Relaxed structures: Sn2Ge4Te7

In Sn2Ge4Te7, one Ge atom in 16 (site 2 of 2) was replaced by Si or In. All runs used one cell of 52 atoms, in which the atoms and the lattice relaxed.

Sn2Ge4Te7 (R-3m), relaxed in r2SCAN+rVV10:
{"group": "R-3m", "cell": {"a": 4.179, "c": 74.312}, "sites": [["Ge", "6c", 0, 0, 0.0783], ["Ge", "6c", 0, 0, 0.4609], ["Sn", "6c", 0, 0, 0.3068], ["Te", "3a", 0, 0, 0], ["Te", "6c", 0, 0, 0.1466], ["Te", "6c", 0, 0, 0.2354], ["Te", "6c", 0, 0, 0.3835]]}

Sn2Ge4Te7 (R-3m), relaxed in rVV10:
{"group": "R-3m", "cell": {"a": 4.273, "c": 76.237}, "sites": [["Ge", "6c", 0, 0, 0.0791], ["Ge", "6c", 0, 0, 0.4624], ["Sn", "6c", 0, 0, 0.3066], ["Te", "3a", 0, 0, 0], ["Te", "6c", 0, 0, 0.1479], ["Te", "6c", 0, 0, 0.2346], ["Te", "6c", 0, 0, 0.3838]]}

Si substituting for Ge (site 2 of 2) in Sn2Ge4Te7 (R-3m), 1 in 16, relaxed in r2SCAN+rVV10:
{"group": "R3m", "cell": {"a": 8.356, "c": 73.979}, "sites": [["Ge", "3a", 0, 0, 0.0389], ["Ge", "3a", 0, 0, 0.4217], ["Ge", "3a", 0, 0, 0.5785], ["Ge", "9b", 0.0001, 0.5001, 0.4217], ["Ge", "9b", 0.0007, 0.5004, 0.0388], ["Ge", "9b", 0.1668, 0.3336, 0.9116], ["Ge", "9b", 0.1689, 0.3378, 0.2934], ["Si", "3a", 0, 0, 0.9609], ["Sn", "3a", 0, 0, 0.1937], ["Sn", "3a", 0, 0, 0.807], ["Sn", "9b", 0.0001, 0.5001, 0.807], ["Sn", "9b", 0.0003, 0.5002, 0.1935], ["Te", "3a", 0, 0, 0.1165], ["Te", "3a", 0, 0, 0.2647], ["Te", "3a", 0, 0, 0.3527], ["Te", "3a", 0, 0, 0.5004], ["Te", "3a", 0, 0, 0.6464], ["Te", "3a", 0, 0, 0.7352], ["Te", "3a", 0, 0, 0.8841], ["Te", "9b", 0.0097, 0.5048, 0.6456], ["Te", "9b", 0.1667, 0.3334, 0.4499], ["Te", "9b", 0.1667, 0.3335, 0.2176], ["Te", "9b", 0.1668, 0.3335, 0.8338], ["Te", "9b", 0.1668, 0.3335, 0.0686], ["Te", "9b", 0.1669, 0.3337, 0.6864], ["Te", "9b", 0.1674, 0.3349, 0.5984]]}

Si substituting for Ge (site 2 of 2) in Sn2Ge4Te7 (R-3m), 1 in 16, relaxed in rVV10:
{"group": "R3m", "cell": {"a": 8.54, "c": 76.092}, "sites": [["Ge", "3a", 0, 0, 0.0376], ["Ge", "3a", 0, 0, 0.4209], ["Ge", "3a", 0, 0, 0.5794], ["Ge", "9b", 0.0003, 0.5002, 0.4208], ["Ge", "9b", 0.0013, 0.5006, 0.0373], ["Ge", "9b", 0.1667, 0.3334, 0.9125], ["Ge", "9b", 0.169, 0.3379, 0.2951], ["Si", "3a", 0, 0, 0.9634], ["Sn", "3a", 0, 0, 0.1936], ["Sn", "3a", 0, 0, 0.8067], ["Sn", "9b", 0.0001, 0.5, 0.8066], ["Sn", "9b", 0.0002, 0.5001, 0.1936], ["Te", "3a", 0, 0, 0.1163], ["Te", "3a", 0, 0, 0.2655], ["Te", "3a", 0, 0, 0.3513], ["Te", "3a", 0, 0, 0.5003], ["Te", "3a", 0, 0, 0.6479], ["Te", "3a", 0, 0, 0.7344], ["Te", "3a", 0, 0, 0.8841], ["Te", "9b", 0, 0.5, 0.5003], ["Te", "9b", 0.0005, 0.5003, 0.8841], ["Te", "9b", 0.0093, 0.5046, 0.6473], ["Te", "9b", 0.1668, 0.3335, 0.4496], ["Te", "9b", 0.1668, 0.3336, 0.0678], ["Te", "9b", 0.1669, 0.3338, 0.6853], ["Te", "9b", 0.1669, 0.3338, 0.5991]]}

In substituting for Ge (site 2 of 2) in Sn2Ge4Te7 (R-3m), 1 in 16, relaxed in r2SCAN+rVV10:
{"group": "R3m", "cell": {"a": 8.387, "c": 74.016}, "sites": [["Ge", "3a", 0, 0, 0.039], ["Ge", "3a", 0, 0, 0.4218], ["Ge", "3a", 0, 0, 0.5771], ["Ge", "9b", 0.1667, 0.3335, 0.7553], ["Ge", "9b", 0.1667, 0.3335, 0.2933], ["Ge", "9b", 0.1674, 0.3348, 0.3727], ["Ge", "9b", 0.1675, 0.335, 0.9109], ["In", "3a", 0, 0, 0.9606], ["Sn", "3a", 0, 0, 0.1932], ["Sn", "3a", 0, 0, 0.8068], ["Sn", "9b", 0.1668, 0.3336, 0.1402], ["Sn", "9b", 0.167, 0.3339, 0.5266], ["Te", "3a", 0, 0, 0.1167], ["Te", "3a", 0, 0, 0.2643], ["Te", "3a", 0, 0, 0.3541], ["Te", "3a", 0, 0, 0.5008], ["Te", "3a", 0, 0, 0.6462], ["Te", "3a", 0, 0, 0.7356], ["Te", "3a", 0, 0, 0.884], ["Te", "9b", 0.0002, 0.5001, 0.1166], ["Te", "9b", 0.0005, 0.5003, 0.3534], ["Te", "9b", 0.0005, 0.5003, 0.7355], ["Te", "9b", 0.1667, 0.3333, 0.834], ["Te", "9b", 0.1672, 0.3343, 0.2176], ["Te", "9b", 0.1691, 0.3381, 0.5977], ["Te", "9b", 0.1737, 0.3475, 0.9795]]}

In substituting for Ge (site 2 of 2) in Sn2Ge4Te7 (R-3m), 1 in 16, relaxed in rVV10:
{"group": "R3m", "cell": {"a": 8.581, "c": 75.767}, "sites": [["Ge", "3a", 0, 0, 0.4216], ["Ge", "3a", 0, 0, 0.5793], ["Ge", "3a", 0, 0, 0.9627], ["Ge", "9b", 0.0001, 0.5001, 0.0384], ["Ge", "9b", 0.0006, 0.5003, 0.5791], ["Ge", "9b", 0.0013, 0.5006, 0.4214], ["Ge", "9b", 0.0025, 0.5012, 0.9622], ["In", "3a", 0, 0, 0.0376], ["Sn", "3a", 0, 0, 0.1935], ["Sn", "3a", 0, 0, 0.8066], ["Sn", "9b", 0.0002, 0.5001, 0.8065], ["Sn", "9b", 0.0002, 0.5001, 0.1934], ["Te", "3a", 0, 0, 0.1158], ["Te", "3a", 0, 0, 0.2653], ["Te", "3a", 0, 0, 0.3524], ["Te", "3a", 0, 0, 0.4992], ["Te", "3a", 0, 0, 0.6474], ["Te", "3a", 0, 0, 0.7348], ["Te", "3a", 0, 0, 0.8836], ["Te", "9b", 0.0001, 0.5001, 0.4993], ["Te", "9b", 0.0017, 0.5009, 0.1155], ["Te", "9b", 0.0048, 0.5024, 0.7347], ["Te", "9b", 0.0144, 0.5072, 0.3523], ["Te", "9b", 0.1669, 0.3337, 0.217], ["Te", "9b", 0.1671, 0.3342, 0.5988], ["Te", "9b", 0.1672, 0.3344, 0.9815]]}
